Relaxed structures from a DFT study of these cases:
- the reaction Mo(CO)6 → MoC6O6(NH2)* (in which the surface's Si-N bond parts, with what it took from the surface in brackets) at a full inhibitor layer of hexafluoroacetylacetone (enol) (bound by Hhfac + NH2* → C5HO2F6* + NH3; 1.7 per nm²), less one molecule per cell, on amorphous Si3N4 with 4.3 NH2 and 4.3 NH per nm²
- Mo(CO)6 adsorbed on a full inhibitor layer of hexafluoroacetylacetone (enol) (bound by Hhfac + NH2* → C5HO2F6* + NH3; 1.7 per nm²), less one molecule per cell, on amorphous Si3N4 with 4.3 NH2 and 4.3 NH per nm²
- the reaction [C5HF6O2]* + Mo(CO)6 → [C5HF6O2]Mo(CO)5* + CO at a full inhibitor layer of hexafluoroacetylacetone (enol) (bound by Hhfac + NH2* → C5HO2F6* + NH3; 1.7 per nm²), less one molecule per cell, on amorphous Si3N4 with 4.3 NH2 and 4.3 NH per nm²
- the reaction Mo(CO)6 → Mo(CO)5* + CO at a full inhibitor layer of hexafluoroacetylacetone (enol) (bound by Hhfac + NH2* → C5HO2F6* + NH3; 1.7 per nm²), less one molecule per cell, on amorphous Si3N4 with 4.3 NH2 and 4.3 NH per nm²
- the reaction Mo(CO)6 → Mo(CO)5* + CO at a full inhibitor layer of hexafluoroacetylacetone (enol) (bound by Hhfac + NH2* → C5HO2F6* + NH3; 1.7 per nm²) on amorphous Si3N4 with 4.3 NH2 and 4.3 NH per nm²
- the reaction [C5HF6O2]* + Mo(CO)6 → [C5HF6O2]Mo(CO)5* + CO at a full inhibitor layer of hexafluoroacetylacetone (enol) (bound by Hhfac + NH2* → C5HO2F6* + NH3; 1.7 per nm²) on amorphous Si3N4 with 4.3 NH2 and 4.3 NH per nm²
- Mo(CO)6 adsorbed on a full inhibitor layer of hexafluoroacetylacetone (enol) (bound by Hhfac + NH2* → C5HO2F6* + NH3; 1.7 per nm²) on amorphous Si3N4 with 4.3 NH2 and 4.3 NH per nm²
- the reaction Mo(CO)6 → MoC6O6(NH2)* (in which the surface's Si-N bond parts, with what it took from the surface in brackets) at a full inhibitor layer of hexafluoroacetylacetone (enol) (bound by Hhfac + NH2* → C5HO2F6* + NH3; 1.7 per nm²) on amorphous Si3N4 with 4.3 NH2 and 4.3 NH per nm²

They can include metastable forms and reference structures, such as a clean host or a free molecule. Learned potentials proposed many of the starting structures, and made any amorphous part.

A slab (C16F12H26MoN44O10Si31), relaxed in r2SCAN+rVV10 with the first 39 atoms held:
140
Lattice="10.7284 0 0 0.5929 10.8538 0 0 0 30" pbc="T T F"
H 2.188 4.547 6
H 5.754 2.33 6.18
H 10.494 4.261 6.169
H 3.997 7.335 6.398
H 6.981 8.052 6.417
H 3.483 2.948 6.589
H 6.258 10.457 6.727
H 5.228 4.859 6.786
Si 1.007 4.577 6.898
H 1.956 8.568 7.009
H 10.335 1.802 7.178
N 3.734 6.919 7.282
Si 5.192 1.868 7.478
N 3.711 2.662 7.536
N 8.811 6.255 7.483
H 2.967 10.382 7.474
N 5.474 0.144 7.553
H 8.732 0.884 7.606
H 11.187 8.916 7.608
N 0.959 6.191 7.706
Si 7.428 7.49 7.714
N 8.138 0.096 7.828
Si 4.791 5.75 7.882
Si 2.231 7.385 7.867
N 10.335 8.554 8.019
N 1.193 3.546 8.275
Si 10.277 6.88 8.401
N 3.258 10.443 8.433
Si 10.619 2.415 8.501
N 6.178 6.616 8.522
Si 6.697 0.455 8.707
N 6.376 2.136 8.839
Si 2.889 3.427 8.774
Si 9.291 9.658 8.783
Si 8.696 4.95 8.914
N 7.897 8.588 8.904
N 9.094 3.269 8.985
N 3.942 4.813 9.137
N 2.371 7.853 9.543
Si 2.256 0.798 9.615
N 0.532 1.129 9.56
Si 3.48 9.262 9.634
Si 7.502 3.027 9.839
N 9.799 5.97 9.783
N 7.27 4.735 9.882
N 3.066 2.267 10.005
N 4.981 8.647 10.028
Si 6.642 8.916 10.036
Si 6.423 6.193 10.208
N 7.101 10.528 10.345
N 9.641 10.503 10.327
Si 3.916 5.101 10.825
N 3.418 10.565 10.81
Si 10.525 0.25 10.901
Si 1.953 7.066 11.116
N 7.059 7.579 11.076
N 5.011 6.294 11.22
N 2.295 5.345 11.29
Si 10.036 5.735 11.436
N 7.808 2.459 11.457
Si 8.415 10.326 11.52
Si 3.661 2.454 11.626
N 4.629 3.802 11.604
Si 4.692 7.939 11.625
N 0.957 9.667 11.624
N 10.533 4.106 11.773
N 11.096 7.048 11.783
N 3.033 7.992 12.146
N 4.753 1.272 12.228
Si 4.397 10.705 12.246
N 10.509 1.353 12.272
Si 9.453 2.777 12.274
Si 1.435 4.252 12.401
N 8.94 8.846 12.405
Si 6.468 1.781 12.546
H 5.105 4.019 12.476
N 8.686 5.963 12.47
Si 7.948 7.467 12.495
Si 10.631 8.57 12.473
N 2.228 2.698 12.605
N 5.288 9.267 12.605
Si 2.142 9.351 12.848
N 7.382 0.385 12.894
Si 1.306 1.366 13.19
H 8.61 5.288 13.224
N 2.959 10.817 13.315
H 5.463 9.128 13.592
H 7.902 10.708 13.749
N 6.24 2.916 13.801
N 9.101 3.262 13.901
O 6.985 7.46 13.9
N 0.875 8.827 13.896
N 1.296 4.809 14.013
F 4.645 5.938 14.046
H 7.016 3.468 14.138
H 0.889 5.713 14.214
H 9.945 3.634 14.338
H 8.727 2.544 14.507
H 5.499 2.795 14.472
H 2.051 4.624 14.657
H 0.93 8.181 14.669
O 0.862 1.643 14.799
C 6.744 6.64 14.897
C 5.243 6.48 15.116
O 9.695 6.943 15.087
F 4.801 0.245 15.248
F 9.177 0.429 15.163
F 4.702 7.702 15.303
F 3.495 1.983 15.353
C 0.679 0.852 15.829
C 7.593 6.045 15.765
C 9.013 6.284 15.851
C 4.014 0.978 16.066
C 9.932 0.762 16.22
F 4.94 5.721 16.169
O 2.089 6.939 16.386
H 7.146 5.441 16.538
C 1.556 0.181 16.615
F 9.508 1.972 16.647
C 2.971 0.078 16.738
F 10.729 4.88 16.704
F 4.813 1.518 16.993
C 9.727 5.678 17.094
F 10.278 10.737 17.19
C 2.573 7.501 17.264
H 1.672 10.423 17.371
O 4.083 10.116 17.517
F 10.24 6.665 17.839
F 8.91 4.954 17.87
O 6.258 7.066 18.5
C 5.247 7.603 18.559
Mo 3.414 8.466 18.844
C 1.563 9.148 19.39
C 2.587 1.838 19.542
O 0.525 9.424 19.786
C 2.984 6.899 19.958
C 4.215 9.426 20.485
O 2.691 2.097 20.631
O 2.72 5.964 20.576
O 4.643 9.914 21.423

A slab (C15F12H26MoN44O9Si31), relaxed in r2SCAN+rVV10 with the first 39 atoms held:
138
Lattice="10.7284 0 0 0.5929 10.8538 0 0 0 30" pbc="T T F"
H 2.188 4.547 6
H 5.754 2.33 6.18
H 10.494 4.261 6.169
H 3.997 7.335 6.398
H 6.981 8.052 6.417
H 3.483 2.948 6.589
H 6.258 10.457 6.727
H 5.228 4.859 6.786
Si 1.007 4.577 6.898
H 1.956 8.568 7.009
H 10.335 1.802 7.178
N 3.734 6.919 7.282
Si 5.192 1.868 7.478
N 3.711 2.662 7.536
N 8.811 6.255 7.483
H 2.967 10.382 7.474
N 5.474 0.144 7.553
H 8.732 0.884 7.606
H 11.187 8.916 7.608
N 0.959 6.191 7.706
Si 7.428 7.49 7.714
N 8.138 0.096 7.828
Si 4.791 5.75 7.882
Si 2.231 7.385 7.867
N 10.335 8.554 8.019
N 1.193 3.546 8.275
Si 10.277 6.88 8.401
N 3.258 10.443 8.433
Si 10.619 2.415 8.501
N 6.178 6.616 8.522
Si 6.697 0.455 8.707
N 6.376 2.136 8.839
Si 2.889 3.427 8.774
Si 9.291 9.658 8.783
Si 8.696 4.95 8.914
N 7.897 8.588 8.904
N 9.094 3.269 8.985
N 3.942 4.813 9.137
N 2.371 7.853 9.543
Si 2.256 0.798 9.615
N 0.532 1.129 9.56
Si 3.48 9.262 9.634
Si 7.502 3.027 9.838
N 9.799 5.969 9.782
N 7.27 4.735 9.882
N 3.066 2.266 10.005
N 4.981 8.647 10.028
Si 6.642 8.916 10.036
Si 6.423 6.193 10.208
N 7.101 10.528 10.346
N 9.641 10.502 10.327
Si 3.916 5.101 10.824
N 3.417 10.565 10.811
Si 10.525 0.249 10.901
Si 1.953 7.066 11.116
N 7.058 7.579 11.076
N 5.011 6.294 11.221
N 2.295 5.345 11.29
Si 10.036 5.735 11.435
N 7.808 2.459 11.457
Si 8.415 10.325 11.521
Si 3.662 2.453 11.626
N 4.629 3.801 11.604
Si 4.692 7.939 11.625
N 0.956 9.667 11.626
N 10.534 4.106 11.773
N 11.096 7.048 11.783
N 3.033 7.991 12.146
N 4.753 1.271 12.228
Si 4.397 10.705 12.246
N 10.509 1.353 12.273
Si 9.453 2.778 12.273
Si 1.435 4.251 12.4
N 8.94 8.846 12.406
Si 6.469 1.78 12.546
H 5.105 4.018 12.476
N 8.684 5.962 12.467
Si 7.948 7.467 12.495
Si 10.631 8.569 12.474
N 2.228 2.697 12.604
N 5.287 9.267 12.605
Si 2.142 9.351 12.85
N 7.383 0.385 12.895
Si 1.306 1.367 13.19
H 8.612 5.288 13.224
N 2.958 10.817 13.317
H 5.464 9.128 13.592
N 6.24 2.916 13.8
H 7.905 10.708 13.75
N 9.1 3.263 13.9
O 6.987 7.461 13.901
N 0.875 8.825 13.898
N 1.298 4.807 14.013
H 7.015 3.47 14.135
F 4.643 5.943 14.051
H 0.886 5.707 14.219
H 9.945 3.632 14.338
H 8.724 2.545 14.505
H 5.499 2.797 14.471
H 2.054 4.621 14.656
H 0.933 8.176 14.669
O 0.859 1.648 14.798
C 6.744 6.641 14.897
C 5.244 6.486 15.119
O 9.7 6.921 15.082
F 4.809 0.239 15.24
F 9.172 0.442 15.192
F 3.5 1.976 15.331
F 4.705 7.71 15.303
C 0.678 0.872 15.838
C 7.593 6.039 15.762
C 9.015 6.264 15.844
C 4.017 0.972 16.05
C 9.932 0.795 16.24
F 4.94 5.73 16.174
O 2.094 6.925 16.407
H 7.143 5.437 16.535
C 1.557 0.201 16.625
F 9.513 2.014 16.643
C 2.971 0.077 16.723
F 10.744 4.871 16.69
F 4.807 1.518 16.982
C 9.725 5.645 17.082
F 10.281 10.791 17.228
C 2.59 7.481 17.282
H 1.675 10.45 17.388
O 4.084 10.105 17.494
F 8.91 4.894 17.834
F 10.213 6.626 17.851
O 6.285 7.073 18.502
C 5.276 7.612 18.563
Mo 3.439 8.47 18.842
C 1.58 9.126 19.39
O 0.533 9.376 19.782
C 3.037 6.928 20.003
C 4.248 9.495 20.443
O 2.801 6.017 20.665
O 4.677 10.033 21.352

A slab (C11F6H27MoN45O8Si31), relaxed in r2SCAN+rVV10 with the first 39 atoms held:
129
Lattice="10.7284 0 0 0.5929 10.8538 0 0 0 27.5" pbc="T T F"
H 2.188 4.547 6
H 5.754 2.33 6.18
H 10.494 4.261 6.169
H 3.997 7.335 6.398
H 6.981 8.052 6.417
H 3.483 2.948 6.589
H 6.258 10.457 6.727
H 5.228 4.859 6.786
Si 1.007 4.577 6.898
H 1.956 8.568 7.009
H 10.335 1.802 7.178
N 3.734 6.919 7.282
Si 5.192 1.868 7.478
N 3.711 2.662 7.536
N 8.811 6.255 7.483
H 2.967 10.382 7.474
N 5.474 0.144 7.553
H 8.732 0.884 7.605
H 11.187 8.916 7.608
N 0.959 6.191 7.706
Si 7.428 7.49 7.714
N 8.138 0.096 7.828
Si 4.791 5.75 7.882
Si 2.231 7.385 7.867
N 10.335 8.554 8.019
N 1.193 3.546 8.275
Si 10.277 6.88 8.401
N 3.258 10.443 8.433
Si 10.619 2.415 8.501
N 6.178 6.616 8.522
Si 6.697 0.455 8.707
N 6.376 2.136 8.839
Si 2.889 3.427 8.774
Si 9.291 9.658 8.783
Si 8.696 4.95 8.914
N 7.897 8.588 8.904
N 9.094 3.269 8.985
N 3.942 4.813 9.137
N 2.371 7.853 9.543
Si 2.264 0.794 9.615
N 0.541 1.132 9.556
Si 3.486 9.26 9.631
Si 7.498 3.028 9.839
N 9.792 5.976 9.784
N 7.275 4.741 9.893
N 3.082 2.258 9.994
N 4.982 8.631 10.004
Si 6.641 8.919 10.041
Si 6.424 6.2 10.217
N 7.105 10.532 10.347
N 9.646 10.51 10.316
Si 3.922 5.093 10.826
N 3.425 10.559 10.813
Si 10.527 0.256 10.887
Si 1.967 7.063 11.107
N 7.029 7.594 11.108
N 5.011 6.284 11.241
N 2.298 5.34 11.285
Si 10.027 5.746 11.438
N 7.801 2.452 11.453
Si 8.426 10.332 11.515
Si 3.668 2.448 11.616
N 4.642 3.79 11.593
Si 4.713 7.943 11.62
N 0.964 9.675 11.616
N 10.512 4.108 11.763
N 11.112 7.043 11.77
N 3.041 7.989 12.145
N 4.748 1.271 12.244
N 10.493 1.356 12.255
Si 9.435 2.775 12.265
Si 4.388 10.71 12.265
Si 1.422 4.242 12.363
Si 10.639 8.568 12.432
N 8.963 8.857 12.378
H 5.114 4.007 12.466
N 8.72 6.017 12.507
Si 6.466 1.775 12.556
N 2.21 2.696 12.551
Si 7.92 7.507 12.551
N 5.256 9.279 12.601
Si 2.149 9.357 12.837
N 7.393 0.383 12.897
Si 1.288 1.383 13.157
H 8.583 5.319 13.23
N 2.931 10.841 13.313
H 5.756 9.125 13.47
N 6.234 2.881 13.819
H 7.925 10.708 13.755
N 9.082 3.228 13.902
N 0.873 8.801 13.88
N 1.299 4.784 13.997
N 7.045 7.626 14.049
H 6.997 3.437 14.175
H 1.091 5.755 14.177
H 9.904 3.656 14.327
H 6.494 6.814 14.3
H 5.422 2.819 14.417
O 4.54 5.352 14.373
H 8.77 2.477 14.506
H 1.993 4.422 14.635
H 0.966 8.13 14.628
O 0.768 1.714 14.736
H 7.625 7.879 14.84
O 3.531 2.504 15.29
C 4.183 5.608 15.427
F 5.327 0.229 15.623
F 9.584 0.14 15.728
O 3.885 9.094 15.765
C 0.99 1.159 15.895
C 3.411 1.559 16.052
C 3.826 8.125 16.366
C 2.175 0.99 16.526
C 10.417 0.75 16.574
C 4.733 0.95 16.593
O 0.558 6.391 16.716
C 1.681 6.331 16.915
F 5.584 1.918 16.953
F 9.787 1.857 17.024
Mo 3.7 6.307 17.289
H 2.19 0.419 17.441
F 11.208 10.795 17.624
F 4.557 0.144 17.652
C 5.715 6.334 17.693
O 6.836 6.361 17.903
C 3.52 4.414 18.081
O 3.402 3.364 18.513
C 3.355 7.195 19.114
O 3.187 7.718 20.113

A slab (C11F6H27MoN45O8Si31), relaxed in r2SCAN+rVV10 with the first 39 atoms held:
129
Lattice="10.7284 0 0 0.5929 10.8538 0 0 0 27.5" pbc="T T F"
H 2.188 4.547 6
H 5.754 2.33 6.18
H 10.494 4.261 6.169
H 3.997 7.335 6.398
H 6.981 8.052 6.417
H 3.483 2.948 6.589
H 6.258 10.457 6.727
H 5.228 4.859 6.786
Si 1.007 4.577 6.898
H 1.956 8.568 7.009
H 10.335 1.802 7.178
N 3.734 6.919 7.282
Si 5.192 1.868 7.478
N 3.711 2.662 7.536
N 8.811 6.255 7.483
H 2.967 10.382 7.474
N 5.474 0.144 7.553
H 8.732 0.884 7.605
H 11.187 8.916 7.608
N 0.959 6.191 7.706
Si 7.428 7.49 7.714
N 8.138 0.096 7.828
Si 4.791 5.75 7.882
Si 2.231 7.385 7.867
N 10.335 8.554 8.019
N 1.193 3.546 8.275
Si 10.277 6.88 8.401
N 3.258 10.443 8.433
Si 10.619 2.415 8.501
N 6.178 6.616 8.522
Si 6.697 0.455 8.707
N 6.376 2.136 8.839
Si 2.889 3.427 8.774
Si 9.291 9.658 8.783
Si 8.696 4.95 8.914
N 7.897 8.588 8.904
N 9.094 3.269 8.985
N 3.942 4.813 9.137
N 2.371 7.853 9.543
Si 2.263 0.794 9.615
N 0.539 1.131 9.556
Si 3.485 9.259 9.631
Si 7.498 3.031 9.841
N 9.794 5.972 9.784
N 7.274 4.743 9.89
N 3.077 2.261 9.998
N 4.979 8.627 9.997
Si 6.636 8.922 10.037
Si 6.426 6.202 10.217
N 7.105 10.532 10.349
N 9.646 10.504 10.314
Si 3.927 5.089 10.827
N 3.421 10.559 10.812
Si 10.524 0.254 10.886
Si 1.972 7.055 11.102
N 7.025 7.601 11.11
N 5.015 6.282 11.246
N 2.303 5.333 11.284
Si 10.027 5.744 11.438
N 7.797 2.471 11.46
Si 8.427 10.308 11.516
Si 3.667 2.451 11.618
N 4.648 3.79 11.604
Si 4.716 7.942 11.619
N 0.962 9.679 11.625
N 10.513 4.113 11.787
N 0.388 7.036 11.761
N 3.041 7.988 12.134
N 4.745 1.269 12.238
N 10.495 1.357 12.252
Si 9.438 2.774 12.275
Si 4.383 10.708 12.265
Si 1.427 4.251 12.383
Si 10.65 8.555 12.428
N 8.981 8.842 12.37
Si 6.466 1.755 12.541
H 5.111 4.005 12.485
N 8.714 6.014 12.503
N 2.224 2.706 12.575
Si 7.922 7.509 12.551
N 5.234 9.276 12.606
Si 2.152 9.35 12.834
N 7.335 0.329 12.88
Si 1.286 1.385 13.159
H 8.573 5.328 13.234
N 2.926 10.834 13.315
H 5.866 9.167 13.39
H 7.633 0.031 13.798
N 6.248 2.862 13.825
N 9.103 3.151 13.937
N 0.886 8.767 13.885
N 1.286 4.824 14.004
N 7.042 7.664 14.024
H 0.88 5.74 14.135
H 7.086 3.289 14.206
H 9.906 3.642 14.329
H 6.397 6.935 14.292
H 8.965 2.319 14.508
H 5.56 2.619 14.522
H 2.097 4.722 14.597
H 1.037 8.029 14.559
O 0.827 1.729 14.747
H 7.563 7.987 14.826
O 4.51 5.328 14.965
O 9.174 0.287 15.381
F 3.505 1.742 15.49
C 5.26 5.211 15.822
C 1.227 1.163 15.862
O 9.228 5.723 15.871
C 10.558 10.594 16.12
F 9.072 8.723 16.213
C 2.528 1.736 16.412
C 8.235 5.483 16.38
C 0.54 0.222 16.54
F 2.335 3.021 16.777
C 10.107 9.294 16.835
F 11.088 8.381 16.932
O 6.954 1.947 17.029
C 6.791 3.068 17.166
Mo 6.513 5.092 17.44
H 1.578 10.646 17.427
F 2.976 1.073 17.482
C 6.268 7.115 17.692
O 6.138 8.242 17.816
F 9.716 9.592 18.09
C 4.858 4.717 18.6
C 7.669 5.022 19.138
O 3.951 4.506 19.258
O 8.296 4.994 20.091

A slab (C11F6H27MoN45O8Si31), relaxed in r2SCAN+rVV10 with the first 39 atoms held:
129
Lattice="10.7284 0 0 0.5929 10.8538 0 0 0 27.5" pbc="T T F"
H 2.188 4.547 6
H 5.754 2.33 6.18
H 10.494 4.261 6.169
H 3.997 7.335 6.398
H 6.981 8.052 6.417
H 3.483 2.948 6.589
H 6.258 10.457 6.727
H 5.228 4.859 6.786
Si 1.007 4.577 6.898
H 1.956 8.568 7.009
H 10.335 1.802 7.178
N 3.734 6.919 7.282
Si 5.192 1.868 7.478
N 3.711 2.662 7.536
N 8.811 6.255 7.483
H 2.967 10.382 7.474
N 5.474 0.144 7.553
H 8.732 0.884 7.605
H 11.187 8.916 7.608
N 0.959 6.191 7.706
Si 7.428 7.49 7.714
N 8.138 0.096 7.828
Si 4.791 5.75 7.882
Si 2.231 7.385 7.867
N 10.335 8.554 8.019
N 1.193 3.546 8.275
Si 10.277 6.88 8.401
N 3.258 10.443 8.433
Si 10.619 2.415 8.501
N 6.178 6.616 8.522
Si 6.697 0.455 8.707
N 6.376 2.136 8.839
Si 2.889 3.427 8.774
Si 9.291 9.658 8.783
Si 8.696 4.95 8.914
N 7.897 8.588 8.904
N 9.094 3.269 8.985
N 3.942 4.813 9.137
N 2.371 7.853 9.543
Si 2.265 0.796 9.615
N 0.542 1.133 9.554
Si 3.486 9.259 9.629
Si 7.497 3.03 9.841
N 9.793 5.974 9.785
N 7.275 4.742 9.891
N 3.073 2.265 10.004
N 4.982 8.632 9.998
Si 6.64 8.92 10.04
Si 6.425 6.201 10.215
N 7.106 10.532 10.345
N 9.647 10.518 10.313
Si 3.923 5.091 10.826
N 3.425 10.559 10.81
Si 10.529 0.258 10.886
Si 1.967 7.062 11.105
N 7.027 7.597 11.11
N 5.011 6.285 11.23
N 2.298 5.339 11.287
Si 10.026 5.748 11.44
N 7.794 2.464 11.461
Si 8.428 10.336 11.511
Si 3.663 2.452 11.628
N 4.64 3.793 11.606
Si 4.716 7.94 11.614
N 0.968 9.675 11.607
N 10.514 4.111 11.775
N 0.384 7.044 11.771
N 3.043 7.989 12.136
N 4.748 1.27 12.236
N 10.497 1.357 12.254
Si 9.436 2.776 12.273
Si 4.396 10.707 12.252
Si 1.423 4.252 12.378
Si 10.642 8.572 12.429
N 8.969 8.861 12.368
H 5.094 4.01 12.491
N 8.716 6.02 12.506
Si 6.463 1.777 12.558
N 2.216 2.706 12.588
Si 7.924 7.514 12.552
N 5.256 9.276 12.594
Si 2.154 9.354 12.827
N 7.391 0.384 12.893
Si 1.288 1.382 13.17
H 8.58 5.327 13.234
N 2.94 10.834 13.307
H 5.79 9.125 13.443
N 6.201 2.871 13.842
H 7.934 10.711 13.752
N 9.081 3.216 13.912
N 0.876 8.816 13.874
N 1.295 4.832 14.003
H 1.128 5.821 14.136
N 7.071 7.668 14.05
H 6.994 3.355 14.239
O 4.45 5.672 14.213
H 9.896 3.652 14.34
H 6.497 6.891 14.346
H 8.79 2.451 14.509
H 5.492 2.608 14.517
H 2.009 4.502 14.636
H 0.966 8.183 14.656
O 0.792 1.702 14.755
H 7.626 7.991 14.832
C 4.323 5.569 15.344
F 9.344 0.226 15.475
O 3.657 1.84 15.478
F 6.068 10.757 15.489
C 0.849 0.932 15.821
F 4.499 9.302 15.841
C 3.293 0.773 15.931
C 4.95 10.525 16.179
C 1.96 0.426 16.385
C 10.202 0.668 16.407
F 9.689 1.817 16.895
H 2.45 10.55 17.176
O 6.14 2.935 17.303
O 1.633 3.555 17.35
C 5.453 3.844 17.347
C 2.56 4.217 17.335
C 2.883 7.052 17.328
O 2.126 7.906 17.261
Mo 4.193 5.479 17.379
C 5.779 6.775 17.449
F 10.824 10.632 17.404
O 6.661 7.502 17.469
F 5.266 10.484 17.488
C 4.157 5.451 19.439
O 4.152 5.447 20.579

A slab (C5F6H27N45O2Si31), relaxed in r2SCAN+rVV10 with the first 39 atoms held:
116
Lattice="10.7284 0 0 0.5929 10.8538 0 0 0 25" pbc="T T F"
H 2.188 4.547 6
H 5.754 2.33 6.18
H 10.494 4.261 6.169
H 3.997 7.335 6.398
H 6.981 8.052 6.418
H 3.483 2.948 6.589
H 6.258 10.457 6.727
H 5.228 4.859 6.786
Si 1.007 4.577 6.898
H 1.956 8.568 7.009
H 10.335 1.802 7.179
N 3.734 6.919 7.282
Si 5.192 1.868 7.478
N 3.711 2.662 7.536
N 8.811 6.255 7.483
H 2.967 10.382 7.474
N 5.474 0.144 7.553
H 8.732 0.884 7.606
H 11.187 8.916 7.608
N 0.959 6.191 7.706
Si 7.428 7.49 7.714
N 8.138 0.096 7.828
Si 4.791 5.75 7.882
Si 2.231 7.385 7.867
N 10.335 8.554 8.019
N 1.193 3.546 8.275
Si 10.277 6.88 8.401
N 3.258 10.443 8.433
Si 10.619 2.415 8.501
N 6.178 6.616 8.522
Si 6.697 0.455 8.707
N 6.376 2.136 8.839
Si 2.889 3.427 8.774
Si 9.291 9.658 8.783
Si 8.696 4.95 8.914
N 7.897 8.588 8.904
N 9.094 3.269 8.985
N 3.942 4.813 9.137
N 2.371 7.853 9.543
Si 2.263 0.795 9.614
N 0.541 1.132 9.554
Si 3.486 9.258 9.628
Si 7.498 3.029 9.841
N 9.795 5.973 9.785
N 7.274 4.741 9.891
N 3.074 2.263 10.002
N 4.981 8.629 9.996
Si 6.639 8.92 10.038
Si 6.425 6.2 10.217
N 7.103 10.532 10.344
N 9.644 10.516 10.314
Si 3.92 5.093 10.826
N 3.425 10.558 10.809
Si 10.526 0.259 10.886
Si 1.965 7.063 11.103
N 7.026 7.596 11.107
N 5.012 6.282 11.243
N 2.294 5.34 11.276
Si 10.028 5.747 11.442
N 7.796 2.465 11.461
Si 8.424 10.335 11.513
Si 3.66 2.451 11.626
N 4.632 3.796 11.609
Si 4.715 7.942 11.614
N 0.965 9.675 11.606
N 10.518 4.115 11.789
N 11.111 7.046 11.77
N 3.042 7.988 12.138
N 4.748 1.271 12.235
N 10.495 1.357 12.254
Si 9.438 2.778 12.275
Si 4.394 10.709 12.252
Si 1.432 4.255 12.381
Si 10.638 8.573 12.428
N 8.963 8.86 12.373
H 5.096 4.006 12.49
N 8.715 6.018 12.504
Si 6.462 1.78 12.558
N 2.214 2.702 12.582
Si 7.919 7.51 12.551
N 5.257 9.279 12.59
Si 2.151 9.354 12.825
N 7.389 0.386 12.893
Si 1.286 1.381 13.168
H 8.579 5.326 13.232
N 2.938 10.833 13.305
H 5.785 9.124 13.442
N 6.202 2.883 13.833
H 7.927 10.711 13.751
N 9.08 3.22 13.913
N 0.873 8.815 13.874
N 1.354 4.846 14.002
N 7.052 7.652 14.042
H 1.172 5.831 14.132
H 6.991 3.38 14.222
H 9.896 3.653 14.342
H 6.472 6.878 14.339
H 8.784 2.457 14.51
H 5.482 2.648 14.505
H 2.09 4.536 14.622
H 0.973 8.162 14.637
O 0.785 1.7 14.751
H 7.599 7.977 14.828
O 3.657 1.834 15.44
F 9.344 0.239 15.484
F 6.063 10.752 15.469
C 0.849 0.943 15.825
F 4.489 9.309 15.844
C 3.296 0.782 15.92
C 4.946 10.529 16.17
C 1.963 0.448 16.393
C 10.204 0.678 16.414
F 9.694 1.826 16.908
H 2.457 10.59 17.201
F 10.826 10.638 17.409
F 5.274 10.498 17.476

A slab (C10F6H27MoN45O7Si31), relaxed in r2SCAN+rVV10 with the first 39 atoms held:
127
Lattice="10.7284 0 0 0.5929 10.8538 0 0 0 27.5" pbc="T T F"
H 2.188 4.547 6
H 5.754 2.33 6.18
H 10.494 4.261 6.169
H 3.997 7.335 6.398
H 6.981 8.052 6.417
H 3.483 2.948 6.589
H 6.258 10.457 6.727
H 5.228 4.859 6.786
Si 1.007 4.577 6.898
H 1.956 8.568 7.009
H 10.335 1.802 7.178
N 3.734 6.919 7.282
Si 5.192 1.868 7.478
N 3.711 2.662 7.536
N 8.811 6.255 7.483
H 2.967 10.382 7.474
N 5.474 0.144 7.553
H 8.732 0.884 7.605
H 11.187 8.916 7.608
N 0.959 6.191 7.706
Si 7.428 7.49 7.714
N 8.138 0.096 7.828
Si 4.791 5.75 7.882
Si 2.231 7.385 7.867
N 10.335 8.554 8.019
N 1.193 3.546 8.275
Si 10.277 6.88 8.401
N 3.258 10.443 8.433
Si 10.619 2.415 8.501
N 6.178 6.616 8.522
Si 6.697 0.455 8.707
N 6.376 2.136 8.839
Si 2.889 3.427 8.774
Si 9.291 9.658 8.783
Si 8.696 4.95 8.914
N 7.897 8.588 8.904
N 9.094 3.269 8.985
N 3.942 4.813 9.137
N 2.371 7.853 9.543
Si 2.261 0.796 9.61
N 0.538 1.132 9.551
Si 3.489 9.26 9.63
Si 7.498 3.03 9.839
N 9.806 5.96 9.787
N 7.274 4.741 9.889
N 3.067 2.266 10.003
N 4.984 8.638 10.018
Si 6.646 8.912 10.045
Si 6.43 6.204 10.218
N 7.102 10.53 10.343
N 9.64 10.518 10.315
Si 3.929 5.102 10.827
N 3.421 10.561 10.801
Si 10.525 0.257 10.883
Si 1.959 7.084 11.114
N 7.052 7.585 11.094
N 5.015 6.291 11.242
N 2.308 5.361 11.31
N 7.801 2.463 11.456
Si 10.018 5.753 11.451
Si 8.419 10.332 11.513
Si 3.668 2.456 11.619
N 4.638 3.8 11.602
Si 4.711 7.946 11.63
N 0.959 9.67 11.595
N 10.523 4.124 11.841
N 11.103 7.051 11.781
N 3.037 8 12.143
N 4.747 1.267 12.212
Si 4.39 10.709 12.24
N 10.509 1.361 12.251
Si 9.433 2.764 12.277
Si 1.457 4.266 12.372
Si 10.621 8.585 12.433
N 8.942 8.859 12.378
H 5.102 4.004 12.485
N 8.706 6.012 12.514
Si 6.458 1.773 12.55
N 2.221 2.724 12.582
Si 7.897 7.504 12.572
N 5.282 9.286 12.593
Si 2.138 9.366 12.829
N 7.401 0.394 12.892
Si 1.303 1.388 13.161
H 8.546 5.3 13.217
N 2.935 10.843 13.284
H 5.481 9.101 13.569
H 7.919 10.718 13.747
N 6.17 2.853 13.823
N 9.012 3.159 13.913
N 0.852 8.843 13.869
N 1.383 4.92 14.048
N 7.021 7.535 14.049
H 0.643 5.62 14.057
H 6.898 3.416 14.232
H 8.62 2.39 14.448
H 5.388 2.673 14.44
H 9.787 3.522 14.45
H 6.817 6.662 14.514
H 1.039 4.139 14.607
H 0.942 8.197 14.639
H 7.236 8.244 14.735
O 0.821 1.721 14.755
O 3.757 8.557 15.21
O 3.591 1.973 15.292
C 3.262 7.53 15.381
F 9.42 0.233 15.451
F 5.901 10.574 15.482
O 5.618 4.955 15.729
C 4.483 5.135 15.732
C 0.93 0.921 15.804
C 3.373 0.993 15.98
Mo 2.566 5.756 16.031
C 2.075 0.491 16.373
C 10.301 0.583 16.398
C 4.628 0.261 16.524
C 0.77 6.583 16.566
O 10.541 7.092 16.939
F 9.804 1.683 17.005
F 5.447 1.132 17.119
C 2.119 4.047 17.084
H 2.605 10.641 17.19
F 10.957 10.457 17.299
F 4.951 10.135 17.388
O 1.945 3.193 17.827
C 3.228 6.407 17.752
O 3.622 6.808 18.757
